Relaxed surfaces of NaLi3Be2F8 (Pmma)

Miller indices refer to the conventional cell with roughly a = 6.0 Å, b = 5.6 Å, c = 8.3 Å. A slab's termination, or an adsorbate's site, needn't be the most stable one. Unless it was free, the lattice is the bulk crystal's, which may come from another functional.

A (001) slab (8 Be, 32 F, 12 Li and 4 Na atoms), relaxed in r2SCAN with the first 28 atoms held:
56
Lattice="5.5959 0 0 0 5.9679 0 0 0 31.3641" pbc="T T F"
Li 2.798 4.476 12.208
Be 2.798 1.492 12.269
F 1.601 1.492 13.28
F 3.995 1.492 13.28
Na 0 0 13.529
Na 0 2.984 13.529
F 1.601 4.476 13.778
F 3.995 4.476 13.778
Li 2.798 1.492 14.85
Be 2.798 4.476 14.789
F 2.798 3.195 15.65
F 2.798 5.756 15.65
F 0 0.225 15.714
F 0 2.758 15.714
Li 0 4.476 16.37
Be 0 1.492 16.571
F 1.263 1.492 17.526
F 4.333 1.492 17.526
Li 2.798 0 17.681
Li 2.798 2.984 17.681
F 1.263 4.476 17.835
F 4.333 4.476 17.835
Be 0 4.476 18.791
Li 0 1.492 18.992
F 0 3.209 19.647
F 0 5.742 19.647
F 2.798 0.211 19.712
F 2.798 2.773 19.712
F 0 0.204 7.397
F 0 2.78 7.397
Li 0 4.476 7.873
Be 0 1.492 8.153
F 1.292 1.492 9.192
F 4.304 1.492 9.192
Li 2.798 0.061 9.511
Li 2.798 2.923 9.511
F 1.293 4.476 9.484
F 4.302 4.476 9.484
Be 0 4.476 10.408
Li 0 1.492 10.597
F 0 3.213 11.293
F 0 5.739 11.293
F 2.798 0.21 11.419
F 2.798 2.774 11.419
Li 2.798 4.476 20.479
Be 2.798 1.492 20.579
F 1.584 1.492 21.588
F 4.012 1.492 21.588
Na 0 3.005 21.828
Na 0 5.947 21.828
F 1.587 4.476 21.991
F 4.009 4.476 21.991
Be 2.798 4.476 23.026
Li 2.798 1.492 23.165
F 2.798 3.169 23.787
F 2.798 5.783 23.787

A (011) slab (12 Be, 48 F, 18 Li and 6 Na atoms), relaxed in r2SCAN:
84
Lattice="5.9679 0 0 0 10.0139 0 0 0 28.742" pbc="T T F"
Na 0.312 3.208 7.557
F 0.312 0.256 8.315
F 2.484 4.989 8.473
F 2.874 9.952 8.491
F 1.819 2.234 8.638
F 5.945 5.04 8.594
Li 2.736 8.154 8.606
F 4.637 2.565 8.828
Li 4.586 0.644 8.878
Be 1.606 0.745 8.949
F 1.28 7.183 8.911
F 4.243 7.206 8.923
Li 4.185 5.282 9.088
Be 1.284 5.652 9.123
Be 4.594 2.637 10.377
Li 1.665 2.775 10.437
F 1.537 0.75 10.522
Be 4.321 7.382 10.456
F 1.387 5.54 10.733
F 4.511 1.121 10.777
Li 1.223 7.433 10.809
F 2.982 8.107 10.808
F 5.882 3.278 10.931
F 3.353 3.4 10.901
F 5.513 8.208 10.937
F 4.398 5.93 11.038
Na 0.056 0.055 12.001
Na 3.034 9.998 11.966
Li 0.029 4.895 12.074
Li 3.038 4.962 12.133
F 2.803 1.793 13.246
F 1.557 4.014 13.241
F 0.311 6.7 13.152
F 2.842 6.707 13.221
F 1.544 8.922 13.244
F 0.265 1.817 13.287
F 4.545 4.273 13.425
F 4.518 9.326 13.491
Li 4.514 2.354 13.631
Li 4.564 7.348 13.616
Be 1.546 2.513 13.738
Be 1.564 7.419 13.702
Be 4.53 4.374 15.004
Be 4.548 9.481 15.04
Li 1.531 4.533 15.111
Li 1.58 9.553 15.126
F 1.561 2.613 15.317
F 1.534 7.574 15.251
F 5.826 0.18 15.521
F 4.541 2.873 15.501
F 3.249 5.07 15.455
F 5.787 5.093 15.496
F 4.527 7.978 15.498
F 3.295 0.187 15.589
Li 0.054 1.925 16.609
Li 3.013 1.992 16.668
Na 3.04 6.832 16.741
Na 0.05 6.903 16.776
F 1.414 0.957 17.704
F 0.369 3.487 17.841
F 2.898 3.609 17.811
F 2.529 8.692 17.805
F 5.966 8.793 17.934
Li 4.207 9.468 17.933
F 4.371 1.347 18.009
F 1.527 5.766 17.964
F 4.521 6.137 18.22
Li 4.649 4.112 18.305
Be 1.337 9.519 18.286
Be 1.61 4.25 18.365
Be 4.268 1.235 19.619
Li 1.201 1.605 19.654
Be 4.59 6.142 19.793
F 1.259 9.695 19.819
F 4.264 9.718 19.831
F 1.653 4.322 19.914
Li 1.602 6.243 19.864
F 2.961 1.847 20.148
F 4.803 4.653 20.104
Li 5.72 8.746 20.135
F 5.468 1.898 20.269
F 5.858 6.949 20.251
F 3.295 6.631 20.427
Na 3.296 3.679 21.185

A (001) slab (8 Be, 32 F, 12 Li and 4 Na atoms), relaxed in r2SCAN with the first 24 atoms held:
56
Lattice="5.5959 0 0 0 5.9679 0 0 0 31.1799" pbc="T T F"
F 1.263 4.476 11.717
F 4.333 4.476 11.717
Be 0 4.476 12.672
Li 0 1.492 12.873
F 0 3.209 13.529
F 0 5.742 13.529
F 2.798 0.211 13.593
F 2.798 2.773 13.593
Li 2.798 4.476 14.393
Be 2.798 1.492 14.455
F 1.601 1.492 15.465
F 3.995 1.492 15.465
Na 0 0 15.714
Na 0 2.984 15.714
F 1.601 4.476 15.963
F 3.995 4.476 15.963
Li 2.798 1.492 17.035
Be 2.798 4.476 16.974
F 2.798 3.195 17.836
F 2.798 5.756 17.836
F 0 0.225 17.9
F 0 2.758 17.9
Li 0 4.476 18.555
Be 0 1.492 18.757
Na 0 3.029 7.327
Na 0 5.923 7.327
F 1.541 4.476 7.753
F 4.055 4.476 7.753
Be 2.798 4.476 8.656
F 0 0.241 9.498
F 0 2.742 9.498
F 2.798 3.234 9.597
F 2.798 5.718 9.597
Li 2.798 1.492 9.862
Li 0 4.476 10.183
Be 0 1.492 10.368
F 1.296 1.492 11.276
F 4.3 1.492 11.276
Li 2.798 3.144 11.769
Li 2.798 5.808 11.769
F 1.354 1.492 19.538
F 4.242 1.492 19.538
Li 2.798 0.111 19.86
Li 2.798 2.873 19.86
F 1.26 4.476 19.994
F 4.336 4.476 19.994
Be 0 4.476 20.968
F 2.798 0.205 21.79
F 2.798 2.779 21.79
F 0 3.226 21.829
F 0 5.726 21.829
Li 2.798 4.476 22.378
Li 0 1.492 22.565
Be 2.798 1.492 22.7
F 1.54 1.492 23.54
F 4.055 1.492 23.54

A (013) slab (20 Be, 80 F, 30 Li and 10 Na atoms), relaxed in r2SCAN with the first 56 atoms held:
140
Lattice="5.9679 0 0 0 18.7295 0 0 0 27.2259" pbc="T T F"
F 1.492 10.022 11.439
F 1.492 0.64 11.553
F 0.211 5.25 11.712
F 2.773 5.25 11.712
F 4.476 0.778 11.83
F 4.476 10.243 11.886
F 0.225 14.683 11.85
F 2.758 14.683 11.85
Be 4.476 2.333 12.127
Li 1.492 2.422 12.307
Li 1.492 11.791 12.316
Be 4.476 11.764 12.261
Li 4.476 5.604 12.429
Na 0 8.698 12.372
Na 2.984 8.698 12.372
Li 4.476 14.973 12.438
Li 0 18.063 12.372
Li 2.984 18.063 12.372
Be 1.492 5.631 12.484
Be 1.492 15.063 12.618
F 3.209 2.713 12.894
F 5.742 2.713 12.894
F 1.492 7.153 12.859
F 1.492 16.618 12.914
F 3.195 12.146 13.033
F 5.756 12.146 13.033
F 4.476 16.755 13.191
F 4.476 7.374 13.305
F 1.492 5.006 13.921
F 1.492 14.354 14.034
F 0.211 0.234 14.193
F 2.773 0.234 14.193
F 0.225 9.667 14.332
F 2.758 9.667 14.332
F 4.476 14.491 14.311
F 4.476 5.227 14.367
Be 4.476 16.047 14.608
Be 4.476 6.749 14.742
Li 1.492 6.776 14.797
Li 1.492 16.136 14.788
Li 4.476 0.589 14.91
Na 0 3.682 14.854
Na 2.984 3.682 14.854
Li 4.476 9.958 14.919
Li 0 13.047 14.854
Li 2.984 13.047 14.854
Be 1.492 0.616 14.965
Be 1.492 10.047 15.099
F 1.492 2.137 15.34
F 1.492 11.603 15.396
F 3.209 16.427 15.375
F 5.742 16.427 15.375
F 3.195 7.13 15.514
F 5.756 7.13 15.514
F 4.476 11.74 15.673
F 4.476 2.358 15.786
F 0.147 5.419 7.027
F 2.742 5.392 7.036
F 1.387 16.595 7.118
Li 4.431 5.925 7.326
F 0.115 14.426 7.503
F 2.801 14.49 7.489
Li 4.458 15.391 7.641
Be 1.445 5.826 7.669
Be 1.44 15.217 7.721
Na 2.289 18.367 7.823
F 1.464 7.38 8.016
F 4.305 7.643 8.194
Li 2.751 8.633 8.23
F 4.231 17.289 8.366
F 0.41 0.962 9.237
F 1.422 5.237 9.21
F 2.75 10.246 9.226
F 0.168 10.42 9.292
F 1.453 15.322 9.331
F 2.897 1.073 9.378
F 4.411 5.527 9.521
Be 4.351 7.097 9.64
F 4.478 15.27 9.688
Li 1.278 7.033 9.843
Na 0.014 13.68 9.76
Na 2.958 13.75 9.774
Be 4.365 16.806 9.823
Li 4.662 1.028 9.918
Li 4.471 10.59 9.969
Be 1.464 10.688 10.011
Be 1.581 1.358 10.119
Li 2.926 4.303 10.063
Li 5.952 4.283 10.079
F 3.035 7.612 10.317
F 5.572 7.603 10.434
F 1.552 12.206 10.398
F 1.516 2.893 10.489
Li 1.359 16.622 10.504
F 3.1 17.247 10.632
F 5.627 17.331 10.593
F 4.515 3.018 10.699
F 4.465 12.393 10.803
F 1.482 18.716 16.423
F 1.531 9.362 16.527
F 2.643 13.779 16.633
F 0.116 13.862 16.594
F 4.5 9.487 16.737
Li 4.343 14.487 16.722
F 4.536 0.174 16.828
F 2.588 4.777 16.792
F 0.051 4.768 16.909
Li 2.968 8.097 17.147
Be 4.564 11.022 17.107
Be 4.448 1.693 17.215
Li 5.91 8.077 17.163
Li 1.487 1.79 17.257
Li 1.678 11.352 17.308
Li 4.262 5.347 17.383
Be 1.381 14.303 17.403
F 1.494 15.839 17.538
Na 2.998 17.43 17.466
Na 5.942 17.359 17.452
Be 1.367 5.283 17.586
F 1.428 6.853 17.705
F 5.881 11.307 17.848
F 3.152 1.96 17.934
F 4.437 15.787 17.895
F 5.734 2.134 18
F 4.406 7.143 18.016
F 3.394 11.418 17.989
F 1.247 13.82 18.86
Li 5.735 3.747 18.996
F 1.321 4.737 19.032
F 4.448 5 19.21
Na 5.272 12.743 19.403
Be 4.424 15.892 19.504
Be 4.429 6.554 19.557
Li 1.474 15.719 19.585
F 5.785 16.62 19.737
F 3.099 16.683 19.723
Li 1.447 6.455 19.9
F 4.371 14.514 20.108
F 3.131 6.961 20.198
F 5.726 6.988 20.19

A (100) slab (16 Be, 64 F, 24 Li and 8 Na atoms), relaxed in r2SCAN with the first 44 atoms held:
112
Lattice="8.3045 0 0 0 11.1918 0 0 0 26.7558" pbc="T T F"
Be 3.042 0 11.886
Li 5.463 0 11.886
F 3.998 1.263 11.886
F 8.055 1.601 11.886
Li 1.321 2.798 11.886
Be 7.045 2.798 11.886
F 8.055 3.995 11.886
F 3.998 4.333 11.886
Be 3.042 5.596 11.886
Li 5.463 5.596 11.886
F 3.998 6.859 11.886
F 8.055 7.197 11.886
Li 1.321 8.394 11.886
Be 7.045 8.394 11.886
F 8.055 9.591 11.886
F 3.998 9.929 11.886
F 2.186 0 13.152
F 6.183 2.798 13.166
F 2.186 5.596 13.152
F 6.183 8.394 13.166
Na 0 0 13.378
Li 4.152 2.798 13.378
Na 0 5.596 13.378
Li 4.152 8.394 13.378
F 6.119 0 13.603
F 2.121 2.798 13.589
F 6.119 5.596 13.603
F 2.121 8.394 13.589
Li 2.841 0 14.87
Be 5.262 0 14.87
F 4.307 1.263 14.87
F 0.249 1.601 14.87
Be 1.26 2.798 14.87
Li 6.983 2.798 14.87
F 0.249 3.995 14.87
F 4.307 4.333 14.87
Li 2.841 5.596 14.87
Be 5.262 5.596 14.87
F 4.307 6.859 14.87
F 0.249 7.197 14.87
Be 1.26 8.394 14.87
Li 6.983 8.394 14.87
F 0.249 9.591 14.87
F 4.307 9.929 14.87
Na 0.247 0.233 7.34
F 2.309 8.748 7.704
F 6.466 0.542 7.794
F 5.915 7.216 7.925
Li 4.099 8.443 7.92
F 1.964 1.485 7.978
F 1.439 4.097 8.336
F 4.542 4.907 8.323
F 4.488 10.191 8.577
F 0.48 7.249 8.832
F 0.211 9.671 8.75
Be 5.468 0.148 8.88
Li 3.049 0.369 8.945
Li 6.416 2.345 8.935
Be 1.408 2.669 8.868
Li 2.773 5.31 8.857
Be 5.198 6.179 8.861
Be 1.342 8.531 8.865
Li 7.135 8.147 8.977
F 4.578 1.455 9.056
F 8.241 2.183 9.086
F 3.938 7.082 9.213
Na 0.028 5.463 10.085
F 6.088 5.801 10.077
F 2.198 2.7 10.231
F 2.074 8.609 10.243
F 6.186 11.177 10.219
Na 0.061 0.033 10.348
F 2.247 0.045 10.581
Li 4.134 2.694 10.564
F 2.179 5.544 10.637
Li 4.055 8.334 10.631
F 6.169 8.432 10.616
F 6.096 2.878 10.677
Li 4.25 2.738 16.125
F 2.135 2.836 16.14
F 2.208 8.474 16.079
F 6.125 11.14 16.119
F 6.057 5.641 16.174
Li 4.17 8.29 16.191
Na 8.244 5.629 16.408
F 6.23 3.013 16.513
F 2.118 5.581 16.537
F 6.106 8.296 16.524
F 2.216 0.205 16.679
Na 8.276 11.059 16.671
F 4.367 1.486 17.543
F 3.726 7.051 17.7
F 0.064 7.779 17.67
Li 1.17 2.552 17.778
Li 5.255 5.965 17.811
Li 1.888 7.941 17.821
Be 3.107 0.583 17.895
F 7.824 1.653 17.924
Be 6.962 2.935 17.89
Be 2.836 5.744 17.876
Be 6.896 8.265 17.888
Li 5.532 10.906 17.899
F 8.093 4.075 18.006
F 3.816 4.595 18.179
F 6.866 9.693 18.42
F 3.762 10.503 18.433
F 2.39 1.621 18.831
Li 4.205 2.847 18.835
F 6.34 7.081 18.778
F 1.838 6.138 18.961
F 5.996 3.152 19.052
Na 8.058 5.829 19.416
